Crystal record: Sr3FeRuO8 (R3m)

Sr3FeRuO8 was modelled from Ba3Fe2O8 (R-3m; itself a constructed crystal) by replacing 50% of the Fe by Ru in an ordered pattern, then replacing Ba by Sr.

Method
Structure relaxed by r2SCAN in the program VASP. Also run on that structure: MS0 (VASP). Relaxed separately: PBEsol (VASP) and the machine-learned potential PET-OMat-S.

Computing times, on virtual CPUs of a shared Intel Xeon server
Method | k-points | One run
r2SCAN (VASP) | 7×7×7 | not given
r2SCAN (GPAW) | 7×7×7 | 29 min on 8 CPUs
PBEsol (VASP) | 7×7×7 | not given
MS0 (VASP) | 7×7×7 | not given
PET-OMat-S | n/a | under 1 s on 1 CPU
One run is the wall time to compute the 13-atom cell from scratch, at fixed geometry with those k-points, plus any analysis of its bands, orbitals and charges, which differs between methods.

A machine-learned potential finds that this structure, once disturbed, distorts and gains at least 56 meV per atom. Under r2SCAN, the cell relaxed in another spin state than its last run found. The relaxed state has a net moment of 3.6 μB per cell, against 2.0, and lies 0.300 eV per cell higher. The last r2SCAN run on this cell left a force of 0.34 eV/Å, so it isn't at rest in the electronic state that this run found. r2SCAN tends to overstate a metal's moments. r2SCAN often misses the gap of magnetic compounds like this one. MS0 is the first meta-GGA “made simple”. The density of states is a broadened average over interpolated bands, and can be 20% or more from the value at the Fermi level itself. The spins were started parallel, and another order may lie lower.

Structure
data_Sr3FeRuO8
_symmetry_space_group_name_H-M 'R3m'
_symmetry_Int_Tables_number 160
_cell_length_a 5.547
_cell_length_b 5.547
_cell_length_c 20.815
_cell_angle_alpha 90
_cell_angle_beta 90
_cell_angle_gamma 120
loop_
_atom_site_label
_atom_site_fract_x
_atom_site_fract_y
_atom_site_fract_z
O1 0 0 0.6804
O2 0 0 0.3181
O3 0.165 0.3301 0.1029
O4 0.5073 0.0147 0.2303
Ru1 0 0 0.5955
Fe1 0 0 0.4038
Sr1 0 0 0.0061
Sr2 0 0 0.7952
Sr3 0 0 0.2014

Stability
At 0 K, PET-OMat-S finds it unstable, with imaginary vibration at the zone centre (down to 140i cm⁻¹).

Properties
Property | Method and value
Spin moment per atom (μB) | PBEsol gives 0.06, MS0 gives 0.39
Volume per atom (Å³) | PET-OMat-S gives 15.09
Density of states within 0.4 eV of E_F (states/eV per atom) | PBEsol gives 0.61, MS0 gives 0.29

PBEsol+DMFT in the program w2dynamics has no result, as it moved more charge than its fixed density allows.